Relaxed structures from a DFT study of Al on Si's site next to interstitial C in Si (Fd-3m)

They can include metastable forms, forms that only their symmetry keeps from distorting, and reference structures, such as a clean host or a free molecule. Many lattices were held, and may come from another functional. Learned potentials proposed many of the starting structures, and made any amorphous part.

A supercell with the defect (1 Al, 1 C and 63 Si atoms, charge -1), relaxed in r2SCAN:
65
Lattice="10.8884 0 0 0 0 10.8885 0 -10.8885 0" pbc="T T T"
Si 0.658 -10.172 0.713
Si 6.165 -10.194 0.725
Si 8.857 -7.464 0.668
Si 3.417 -7.446 0.725
Si 0.671 -4.798 0.694
Si 6.147 -4.754 0.667
Si 3.44 -2.064 0.713
Si 8.812 -2.051 0.693
Si 10.189 -8.813 2.049
Si 7.492 -6.12 2.043
Si 4.799 -3.422 2.049
Si 10.189 -3.421 2.025
Si 2.033 -0.689 2.024
Si 4.779 -8.832 2.056
Si 2.046 -6.134 2.052
Si 7.476 -0.676 2.053
Si 3.395 -10.216 3.376
Si 8.788 -10.167 3.353
Si 0.673 -7.478 3.412
Si 6.132 -7.48 3.424
Si 3.445 -4.823 3.353
Si 8.844 -4.767 3.425
Si 0.662 -2.06 3.364
Si 6.133 -2.05 3.412
Si 2.047 -3.512 4.618
Si 10.099 -0.676 4.619
Si 2.045 -8.854 4.737
Si 4.758 -0.678 4.736
Si 7.465 -8.847 4.794
Si 4.765 -6.147 4.794
Si 10.217 -6.126 4.784
Si 7.485 -3.394 4.784
Si 0.527 -10.206 5.938
Si 3.404 -2.194 5.937
Si 0.744 -4.783 6.091
Si 8.828 -1.979 6.091
Si 6.07 -10.206 6.151
Si 3.405 -7.541 6.151
Si 8.849 -7.489 6.15
Si 6.121 -4.762 6.15
Si 1.737 -0.985 6.956
Al 10.438 -3.173 7.442
Si 10.222 -8.876 7.489
Si 2.06 -6.148 7.464
Si 7.528 -6.083 7.515
Si 4.735 -3.388 7.488
Si 7.463 -0.662 7.464
Si 4.705 -8.907 7.558
C 2.201 -0.523 8.586
Si 8.829 -10.211 8.844
Si 0.699 -7.5 8.841
Si 6.122 -7.49 8.844
Si 3.4 -4.782 8.843
Si 8.942 -4.668 8.832
Si 6.111 -2.023 8.841
Si 3.4 -10.21 9.099
Si 0.975 -1.747 9.118
Si 7.492 -8.833 10.211
Si 4.778 -6.12 10.211
Si 10.206 -6.12 10.18
Si 7.491 -3.404 10.18
Si 2.048 -8.772 10.296
Si 2.077 -3.459 10.269
Si 4.839 -0.674 10.296
Si 10.152 -0.645 10.269

A supercell with the defect (1 Al, 1 C and 63 Si atoms, charge -1), relaxed in HSE06:
65
Lattice="10.8884 0 0 0 0 10.8885 0 -10.8885 0" pbc="T T T"
Si 0.658 -10.172 0.711
Si 6.165 -10.195 0.726
Si 8.857 -7.464 0.668
Si 3.416 -7.446 0.726
Si 0.671 -4.798 0.695
Si 6.147 -4.754 0.668
Si 3.439 -2.064 0.711
Si 8.812 -2.051 0.695
Si 10.192 -8.811 2.048
Si 7.492 -6.12 2.043
Si 4.8 -3.419 2.048
Si 10.189 -3.421 2.025
Si 2.033 -0.69 2.022
Si 4.778 -8.833 2.056
Si 2.045 -6.134 2.053
Si 7.477 -0.677 2.053
Si 3.394 -10.217 3.376
Si 8.787 -10.164 3.351
Si 0.673 -7.478 3.414
Si 6.132 -7.48 3.424
Si 3.448 -4.824 3.351
Si 8.843 -4.768 3.426
Si 0.662 -2.06 3.364
Si 6.133 -2.05 3.414
Si 2.046 -3.515 4.615
Si 10.096 -0.677 4.615
Si 2.044 -8.855 4.738
Si 4.756 -0.679 4.737
Si 7.465 -8.847 4.795
Si 4.765 -6.146 4.794
Si 10.217 -6.127 4.785
Si 7.484 -3.395 4.784
Si 0.522 -10.208 5.936
Si 3.403 -2.199 5.936
Si 0.744 -4.783 6.09
Si 8.827 -1.979 6.089
Si 6.07 -10.206 6.151
Si 3.405 -7.541 6.151
Si 8.848 -7.489 6.152
Si 6.122 -4.763 6.152
Si 1.74 -0.982 6.957
Al 10.442 -3.169 7.439
Si 10.222 -8.877 7.489
Si 2.06 -6.149 7.463
Si 7.53 -6.081 7.518
Si 4.734 -3.389 7.488
Si 7.463 -0.663 7.463
Si 4.706 -8.905 7.559
C 2.2 -0.521 8.584
Si 8.829 -10.212 8.844
Si 0.699 -7.5 8.843
Si 6.123 -7.489 8.845
Si 3.399 -4.782 8.844
Si 8.945 -4.665 8.832
Si 6.111 -2.024 8.843
Si 3.399 -10.211 9.097
Si 0.98 -1.742 9.124
Si 7.492 -8.834 10.212
Si 4.777 -6.119 10.212
Si 10.207 -6.119 10.18
Si 7.492 -3.404 10.18
Si 2.049 -8.773 10.296
Si 2.076 -3.459 10.269
Si 4.838 -0.673 10.295
Si 10.152 -0.647 10.269

A supercell with the defect (1 Al, 1 C and 63 Si atoms, charge -1), relaxed in PBEsol:
65
Lattice="10.8884 0 0 0 0 10.8885 0 -10.8885 0" pbc="T T T"
Si 0.657 -10.172 0.708
Si 6.16 -10.194 0.725
Si 8.858 -7.459 0.664
Si 3.417 -7.45 0.727
Si 0.663 -4.805 0.702
Si 6.152 -4.753 0.664
Si 3.439 -2.065 0.707
Si 8.804 -2.058 0.702
Si 10.194 -8.805 2.046
Si 7.493 -6.118 2.043
Si 4.806 -3.417 2.045
Si 10.187 -3.423 2.033
Si 2.03 -0.692 2.019
Si 4.778 -8.832 2.059
Si 2.046 -6.139 2.057
Si 7.47 -0.676 2.056
Si 8.785 -10.157 3.343
Si 3.454 -4.825 3.344
Si 3.391 -10.22 3.371
Si 0.674 -7.48 3.423
Si 6.134 -7.478 3.423
Si 8.842 -4.769 3.433
Si 0.663 -2.059 3.367
Si 6.131 -2.049 3.422
Si 2.047 -3.52 4.609
Si 10.089 -0.676 4.608
Si 2.048 -8.862 4.743
Si 4.751 -0.674 4.741
Si 7.467 -8.844 4.794
Si 4.767 -6.146 4.793
Si 10.217 -6.126 4.793
Si 7.485 -3.395 4.792
Si 0.516 -10.211 5.939
Si 3.403 -2.205 5.938
Si 6.069 -10.202 6.148
Si 3.409 -7.543 6.147
Si 0.745 -4.779 6.095
Si 8.832 -1.979 6.094
Si 8.849 -7.491 6.157
Si 6.121 -4.764 6.156
Si 1.695 -1.029 6.949
Al 10.475 -3.137 7.441
Si 10.222 -8.88 7.495
Si 2.062 -6.153 7.459
Si 7.541 -6.071 7.521
Si 4.734 -3.391 7.493
Si 7.458 -0.662 7.459
Si 4.714 -8.897 7.557
C 2.197 -0.513 8.575
Si 8.82 -10.213 8.842
Si 0.699 -7.5 8.84
Si 6.129 -7.482 8.842
Si 3.399 -4.791 8.841
Si 8.965 -4.646 8.818
Si 6.111 -2.025 8.839
Si 3.408 -10.201 9.085
Si 0.983 -1.738 9.153
Si 7.489 -8.832 10.213
Si 4.779 -6.122 10.213
Si 10.205 -6.117 10.172
Si 7.495 -3.406 10.172
Si 2.048 -8.774 10.29
Si 2.078 -3.475 10.274
Si 4.836 -0.675 10.288
Si 10.135 -0.645 10.276

A supercell with the defect (1 Al, 1 C and 63 Si atoms, charge -1), relaxed in RPBE:
65
Lattice="10.8884 0 0 0 0 10.8885 0 -10.8885 0" pbc="T T T"
Si 0.658 -10.172 0.71
Si 6.162 -10.193 0.724
Si 8.858 -7.459 0.664
Si 3.418 -7.448 0.726
Si 0.665 -4.803 0.699
Si 6.152 -4.753 0.664
Si 3.439 -2.065 0.709
Si 8.805 -2.056 0.7
Si 10.192 -8.807 2.047
Si 7.493 -6.119 2.043
Si 4.804 -3.419 2.047
Si 10.188 -3.422 2.031
Si 2.031 -0.692 2.021
Si 4.778 -8.833 2.058
Si 2.044 -6.139 2.055
Si 7.47 -0.677 2.055
Si 8.784 -10.16 3.345
Si 3.452 -4.826 3.346
Si 3.393 -10.219 3.373
Si 0.673 -7.48 3.421
Si 6.134 -7.479 3.423
Si 8.842 -4.769 3.431
Si 0.663 -2.059 3.367
Si 6.131 -2.05 3.421
Si 2.046 -3.52 4.612
Si 10.09 -0.677 4.611
Si 2.047 -8.859 4.742
Si 4.753 -0.676 4.741
Si 7.466 -8.845 4.794
Si 4.766 -6.146 4.794
Si 10.216 -6.126 4.791
Si 7.485 -3.395 4.791
Si 0.518 -10.208 5.937
Si 3.404 -2.203 5.937
Si 6.07 -10.203 6.149
Si 3.408 -7.541 6.149
Si 0.743 -4.779 6.095
Si 8.832 -1.98 6.095
Si 8.848 -7.49 6.155
Si 6.121 -4.763 6.154
Si 1.7 -1.022 6.947
Al 10.469 -3.142 7.442
Si 10.221 -8.878 7.493
Si 2.06 -6.151 7.461
Si 7.539 -6.072 7.519
Si 4.733 -3.391 7.492
Si 7.461 -0.663 7.462
Si 4.713 -8.899 7.557
C 2.198 -0.517 8.575
Si 8.824 -10.212 8.843
Si 0.699 -7.5 8.84
Si 6.129 -7.482 8.841
Si 3.4 -4.788 8.843
Si 8.963 -4.648 8.818
Si 6.112 -2.025 8.84
Si 3.409 -10.202 9.087
Si 0.978 -1.744 9.143
Si 7.49 -8.832 10.212
Si 4.779 -6.122 10.213
Si 10.205 -6.116 10.173
Si 7.495 -3.406 10.173
Si 2.048 -8.773 10.291
Si 2.077 -3.471 10.274
Si 4.838 -0.676 10.29
Si 10.139 -0.645 10.275
